Relaxed structures from a DFT study of Co on C's site in SiC (P63mc); 4H polytype, quasi-cubic (k) C site, Co relaxed off the site, like an interstitial beside a vacancy

They can include metastable forms, forms that only their symmetry keeps from distorting, and reference structures, such as a clean host or a free molecule. Many lattices were held, and may come from another functional.

A supercell with the defect (35 C, 1 Co and 36 Si atoms, charge -1), relaxed in r2SCAN:
72
Lattice="9.228 0 0 4.614 7.9917 0 0 0 10.0714" pbc="T T T"
Si 7.7 2.643 0.012
Si 6.138 5.348 0.012
Si 9.218 5.323 0.004
Si 13.533 7.814 0.341
Co 1.277 0.739 1.332
C 3.152 0.012 1.877
C 6.071 0.012 1.881
C 1.587 2.725 1.874
C 4.624 2.67 1.882
C 7.674 2.663 1.904
C 3.045 5.253 1.882
C 6.142 5.316 1.903
C 9.215 5.321 1.895
Si 12.245 7.071 2.296
Si 3.107 1.794 2.546
Si 6.142 1.77 2.516
Si 4.603 4.436 2.516
Si 7.679 4.434 2.533
Si 10.755 4.431 2.522
Si 9.215 7.1 2.522
Si 9.242 1.872 2.564
Si 6.241 7.07 2.563
C 12.343 7.128 4.298
C 3.077 1.777 4.426
C 6.152 1.781 4.41
C 9.225 1.801 4.439
C 4.618 4.439 4.41
C 7.689 4.44 4.428
C 10.768 4.452 4.413
C 6.171 7.09 4.438
C 9.238 7.101 4.413
Si 0.007 0.005 5.012
Si 4.618 2.667 5.04
Si 10.769 2.677 5.049
Si 9.232 5.331 5.044
Si 12.313 5.354 4.999
Si 7.702 7.988 5.048
Si 10.793 7.988 4.999
Si 7.684 2.667 5.058
Si 6.151 5.323 5.058
C 4.618 2.667 6.919
C 7.683 2.658 6.942
C 10.763 2.664 6.924
C 6.143 5.326 6.942
C 9.224 5.326 6.926
C 12.305 5.342 6.9
C 7.688 7.989 6.923
C 10.778 7.987 6.901
C 13.836 7.989 6.908
Si 4.617 0.887 7.541
Si 3.077 3.557 7.541
Si 10.765 6.216 7.55
Si 1.525 0.881 7.592
Si 7.699 0.873 7.578
Si 9.226 3.548 7.558
Si 6.151 3.552 7.576
Si 4.605 6.233 7.578
Si 7.685 6.216 7.559
C 4.634 0.897 9.423
C 1.657 0.957 9.4
C 3.093 3.566 9.422
C 9.223 3.551 9.447
C 7.686 6.213 9.448
C 10.756 6.211 9.449
C 7.654 0.878 9.465
C 6.162 3.559 9.465
C 4.587 6.19 9.465
Si 3.105 0.006 10.019
Si 1.558 2.688 10.018
Si 6.127 0.007 10.069
Si 4.617 2.667 10.061
Si 3.068 5.304 10.07

A supercell with the defect (127 C, 1 Co and 128 Si atoms, charge -1), relaxed in r2SCAN:
256
Lattice="12.304 0 0 6.152 10.6556 0 0 0 20.1428" pbc="T T T"
Si 6.156 0 0
Si 9.183 0.003 -0.001
Si 10.777 2.639 0.013
Si 3.078 5.33 0
Si 9.224 5.325 0.001
Si 12.297 5.32 0.001
Si 4.595 7.951 -0.001
Si 7.674 8.014 0.013
Si 10.756 7.989 0.001
Si 13.829 7.984 0.002
Si 18.136 10.47 0.361
Co 1.285 0.741 1.327
C 3.172 0.013 1.876
C 9.124 0.012 1.883
C 1.597 2.742 1.877
C 4.634 2.675 1.884
C 7.688 2.666 1.886
C 10.748 2.668 1.903
C 6.153 5.324 1.885
C 9.225 5.326 1.89
C 12.295 5.324 1.892
C 15.373 5.324 1.889
C 4.572 7.896 1.883
C 7.685 7.975 1.903
C 10.759 7.986 1.892
C 13.826 7.982 1.892
C 12.297 10.651 1.889
Si 16.838 9.721 2.295
Si 3.117 1.8 2.545
Si 6.157 1.773 2.513
Si 9.215 1.773 2.516
Si 4.614 4.446 2.513
Si 7.688 4.439 2.513
Si 10.757 4.441 2.522
Si 13.847 4.453 2.514
Si 6.142 7.094 2.516
Si 9.224 7.095 2.522
Si 12.294 7.098 2.518
Si 15.358 7.079 2.524
Si 10.779 9.766 2.514
Si 13.809 9.761 2.524
Si 12.327 1.881 2.555
Si 7.793 9.735 2.556
C 16.954 9.789 4.296
C 3.082 1.78 4.426
C 6.156 1.777 4.413
C 9.23 1.784 4.409
C 12.305 1.805 4.433
C 4.617 4.444 4.413
C 7.693 4.442 4.412
C 10.767 4.446 4.418
C 13.848 4.454 4.414
C 6.159 7.103 4.409
C 9.234 7.103 4.418
C 12.306 7.105 4.415
C 15.38 7.11 4.415
C 7.715 9.755 4.433
C 10.781 9.766 4.414
C 13.847 9.765 4.415
Si 0.011 0.007 4.99
Si 6.16 0 5.036
Si 4.621 2.668 5.038
Si 7.693 2.665 5.032
Si 10.763 2.673 5.043
Si 13.848 2.679 5.038
Si 3.08 5.336 5.036
Si 6.154 5.33 5.032
Si 9.229 5.329 5.037
Si 12.307 5.331 5.037
Si 7.696 7.984 5.043
Si 10.77 7.993 5.037
Si 13.843 7.993 5.036
Si 16.928 8.013 4.989
Si 9.244 10.654 5.038
Si 15.404 10.654 4.989
C 0.001 0.001 6.899
C 3.082 0.001 6.927
C 6.156 0.001 6.925
C 1.542 2.669 6.927
C 4.618 2.666 6.927
C 7.692 2.665 6.923
C 10.764 2.667 6.929
C 3.079 5.331 6.925
C 6.154 5.329 6.923
C 9.228 5.328 6.927
C 12.305 5.329 6.927
C 7.692 7.988 6.929
C 10.768 7.992 6.927
C 13.843 7.992 6.925
C 16.921 8.004 6.896
C 15.392 10.652 6.896
Si 1.537 0.887 7.544
Si 7.699 0.885 7.541
Si 10.77 0.885 7.541
Si 4.616 6.224 7.541
Si 6.152 8.884 7.541
Si 15.384 8.882 7.54
Si 4.618 0.889 7.556
Si 3.079 3.554 7.556
Si 6.154 3.553 7.554
Si 9.227 3.552 7.557
Si 12.304 3.552 7.555
Si 7.69 6.215 7.557
Si 10.766 6.216 7.556
Si 13.843 6.216 7.554
Si 9.229 8.879 7.555
Si 12.305 8.88 7.554
C 1.535 0.886 9.442
C 4.614 0.887 9.449
C 7.693 0.885 9.44
C 10.766 0.885 9.441
C 3.075 3.551 9.449
C 6.151 3.551 9.449
C 12.302 3.55 9.449
C 4.613 6.219 9.44
C 10.764 6.214 9.45
C 13.84 6.214 9.448
C 6.15 8.88 9.441
C 9.226 8.878 9.449
C 12.302 8.878 9.448
C 15.38 8.879 9.439
C 9.226 3.551 9.451
C 7.689 6.214 9.451
Si -0.001 -0.001 10.069
Si 3.074 0 10.071
Si 6.154 -0.001 10.069
Si 1.537 2.662 10.071
Si 4.614 2.664 10.073
Si 7.69 2.662 10.071
Si 10.766 2.661 10.071
Si 3.076 5.329 10.069
Si 6.151 5.329 10.071
Si 9.227 5.327 10.075
Si 12.303 5.327 10.073
Si 4.614 7.994 10.067
Si 7.688 7.992 10.071
Si 10.765 7.991 10.073
Si 13.843 7.992 10.069
Si 15.382 10.654 10.067
C -0.001 -0.001 11.957
C 3.074 0 11.958
C 6.152 -0.001 11.956
C 1.537 2.662 11.958
C 4.613 2.663 11.959
C 7.69 2.662 11.958
C 10.765 2.662 11.959
C 3.076 5.328 11.957
C 6.15 5.328 11.958
C 9.227 5.327 11.962
C 12.302 5.327 11.959
C 4.613 7.992 11.955
C 7.688 7.992 11.959
C 10.764 7.991 11.959
C 13.841 7.991 11.956
C 15.38 10.654 11.955
Si 3.075 1.776 12.593
Si 6.152 1.776 12.591
Si 9.228 1.774 12.592
Si 12.304 1.774 12.595
Si 4.614 4.441 12.591
Si 7.689 4.44 12.591
Si 10.765 4.438 12.595
Si 13.842 4.439 12.59
Si 6.151 7.105 12.592
Si 9.226 7.105 12.595
Si 12.304 7.104 12.591
Si 15.38 7.105 12.59
Si 7.688 9.768 12.595
Si 10.765 9.768 12.59
Si 13.843 9.768 12.59
Si 16.918 9.768 12.592
C 3.076 1.776 14.483
C 6.153 1.776 14.481
C 9.228 1.774 14.484
C 12.303 1.774 14.486
C 4.614 4.441 14.481
C 7.69 4.44 14.482
C 10.765 4.437 14.487
C 13.841 4.439 14.48
C 6.15 7.106 14.484
C 9.224 7.105 14.487
C 12.303 7.103 14.482
C 15.38 7.105 14.482
C 7.687 9.769 14.486
C 10.765 9.768 14.48
C 13.843 9.767 14.481
C 16.918 9.768 14.483
Si 3.073 0 15.116
Si 1.536 2.662 15.116
Si 4.613 2.664 15.107
Si 7.69 2.663 15.11
Si 10.765 2.657 15.119
Si 6.151 5.329 15.11
Si 9.226 5.327 15.114
Si 12.303 5.326 15.11
Si 15.377 5.328 15.106
Si 7.684 7.995 15.119
Si 10.763 7.992 15.11
Si 13.84 7.991 15.109
Si 16.916 7.994 15.116
Si 12.302 10.653 15.106
Si 15.38 10.653 15.116
Si 18.452 10.654 15.125
C 4.615 2.664 16.988
C 7.689 2.663 16.993
C 10.763 2.653 17.005
C 13.837 2.66 16.993
C 6.151 5.328 16.993
C 9.224 5.325 16.999
C 12.299 5.325 16.994
C 15.375 5.327 16.986
C 7.679 7.995 17.005
C 10.761 7.989 16.994
C 13.836 7.988 16.994
C 16.914 7.991 17
C 9.223 10.653 16.993
C 12.301 10.652 16.986
C 15.377 10.652 17
C 18.448 10.651 17.005
Si 4.611 0.888 17.623
Si 7.683 0.885 17.623
Si 3.075 3.549 17.623
Si 9.229 3.546 17.635
Si 12.301 3.544 17.628
Si 6.151 3.551 17.625
Si 4.608 6.211 17.623
Si 7.685 6.219 17.635
Si 10.762 6.213 17.628
Si 13.837 6.21 17.626
Si 9.22 8.881 17.628
Si 12.297 8.878 17.626
Si 15.372 8.875 17.633
Si 1.526 0.881 17.673
Si 10.77 0.872 17.662
Si 6.14 8.891 17.662
C 4.656 0.895 19.508
C 7.669 0.889 19.506
C 10.716 0.873 19.547
C 1.681 0.969 19.475
C 9.234 3.547 19.527
C 12.299 3.549 19.517
C 3.104 3.584 19.508
C 6.159 3.556 19.516
C 4.605 6.196 19.506
C 7.689 6.222 19.527
C 10.761 6.213 19.521
C 13.835 6.209 19.52
C 6.115 8.843 19.547
C 9.224 8.876 19.517
C 12.295 8.876 19.52
C 15.363 8.869 19.526
Si 3.121 0.007 20.091
Si 1.566 2.698 20.092
Si 4.621 2.668 20.135
Si 7.692 2.662 20.139
Si 6.151 5.33 20.138

A supercell with the defect (35 C, 1 Co and 36 Si atoms, charge -1), relaxed in HSE06 with r2SCAN's correction to the forces for the k-mesh:
72
Lattice="9.2062 0 0 4.6031 7.9728 0 0 0 10.0483" pbc="T T T"
Si 7.678 2.632 0.013
Si 6.118 5.333 0.013
Si 9.192 5.307 0.004
Si 13.5 7.794 0.34
Co 1.27 0.733 1.328
C 3.138 0.011 1.87
C 6.053 0.009 1.878
C 1.58 2.711 1.869
C 4.612 2.662 1.878
C 7.655 2.653 1.9
C 3.034 5.237 1.878
C 6.126 5.301 1.899
C 9.19 5.305 1.891
Si 12.218 7.055 2.289
Si 3.102 1.791 2.54
Si 6.129 1.765 2.511
Si 4.592 4.425 2.51
Si 7.66 4.423 2.528
Si 10.729 4.418 2.516
Si 9.191 7.083 2.516
Si 9.219 1.857 2.556
Si 6.218 7.056 2.556
C 12.32 7.116 4.282
C 3.074 1.777 4.416
C 6.142 1.781 4.399
C 9.208 1.8 4.428
C 4.611 4.432 4.399
C 7.676 4.434 4.418
C 10.746 4.444 4.402
C 6.161 7.077 4.428
C 9.22 7.088 4.402
Si 0.009 0.007 5
Si 4.608 2.662 5.028
Si 7.667 2.662 5.047
Si 10.744 2.672 5.037
Si 6.138 5.312 5.046
Si 9.211 5.319 5.031
Si 12.286 5.344 4.985
Si 7.685 7.971 5.036
Si 10.77 7.97 4.985
C 4.607 2.659 6.903
C 7.664 2.65 6.926
C 10.736 2.655 6.909
C 6.128 5.311 6.926
C 9.201 5.312 6.911
C 12.275 5.328 6.883
C 7.668 7.969 6.908
C 10.752 7.966 6.884
C 13.803 7.968 6.892
Si 4.603 0.881 7.523
Si 3.066 3.545 7.523
Si 9.2 3.536 7.541
Si 7.663 6.197 7.541
Si 10.737 6.198 7.532
Si 1.517 0.874 7.576
Si 7.678 0.867 7.561
Si 6.133 3.54 7.56
Si 4.59 6.214 7.561
C 1.638 0.944 9.384
C 4.616 0.888 9.4
C 7.63 0.869 9.443
C 6.141 3.544 9.444
C 9.194 3.536 9.426
C 3.079 3.552 9.4
C 4.569 6.171 9.443
C 7.661 6.192 9.426
C 10.724 6.19 9.427
Si 3.095 0.003 9.994
Si 6.109 0.003 10.047
Si 1.551 2.678 9.993
Si 4.602 2.657 10.038
Si 3.057 5.289 10.047

A supercell with the defect (35 C, 1 Co and 36 Si atoms, charge -1), relaxed in PBEsol with r2SCAN's correction to the forces for the k-mesh:
72
Lattice="9.2371 0 0 4.6185 7.9995 0 0 0 10.0796" pbc="T T T"
Si 6.129 0.002 0
Si 7.7 2.643 0.012
Si 3.066 5.307 0.001
Si 6.139 5.347 0.012
Si 9.222 5.325 0.006
Si 13.57 7.834 0.315
Co 1.311 0.757 1.332
C 3.153 0.003 1.881
C 6.083 0.01 1.884
C 1.582 2.727 1.877
C 4.625 2.669 1.883
C 7.679 2.662 1.903
C 3.049 5.262 1.885
C 6.145 5.318 1.902
C 9.224 5.324 1.898
Si 12.277 7.089 2.3
Si 3.111 1.796 2.55
Si 6.149 1.77 2.518
Si 4.607 4.44 2.518
Si 7.689 4.44 2.535
Si 10.767 4.438 2.526
Si 9.228 7.106 2.526
Si 9.249 1.874 2.569
Si 6.248 7.073 2.569
C 12.362 7.14 4.296
C 3.083 1.783 4.431
C 6.163 1.787 4.412
C 9.239 1.806 4.443
C 4.627 4.448 4.413
C 7.702 4.45 4.43
C 10.784 4.461 4.418
C 6.18 7.102 4.442
C 9.254 7.112 4.417
Si 0.007 0.007 5.017
Si 4.623 2.671 5.043
Si 9.243 5.338 5.048
Si 12.327 5.364 5.001
Si 10.807 7.997 5.002
Si 7.692 2.672 5.062
Si 10.781 2.683 5.053
Si 6.158 5.329 5.062
Si 7.712 7.997 5.051
C 4.62 2.666 6.924
C 7.688 2.658 6.947
C 10.77 2.66 6.932
C 6.146 5.327 6.947
C 9.231 5.328 6.933
C 12.315 5.344 6.905
C 7.69 7.994 6.93
C 10.785 7.992 6.906
C 13.844 7.993 6.909
Si 4.614 0.882 7.547
Si 3.074 3.554 7.547
Si 1.515 0.873 7.596
Si 7.701 0.87 7.581
Si 6.151 3.55 7.583
Si 9.229 3.547 7.565
Si 4.605 6.233 7.581
Si 7.688 6.216 7.564
Si 10.772 6.218 7.556
C 1.619 0.933 9.411
C 4.625 0.89 9.432
C 3.085 3.559 9.431
C 7.657 0.873 9.471
C 9.22 3.549 9.455
C 6.157 3.553 9.474
C 4.586 6.193 9.471
C 7.684 6.209 9.455
C 10.759 6.211 9.457
Si 10.785 2.686 10.026
Si 7.718 7.996 10.028
Si 4.613 2.663 10.071
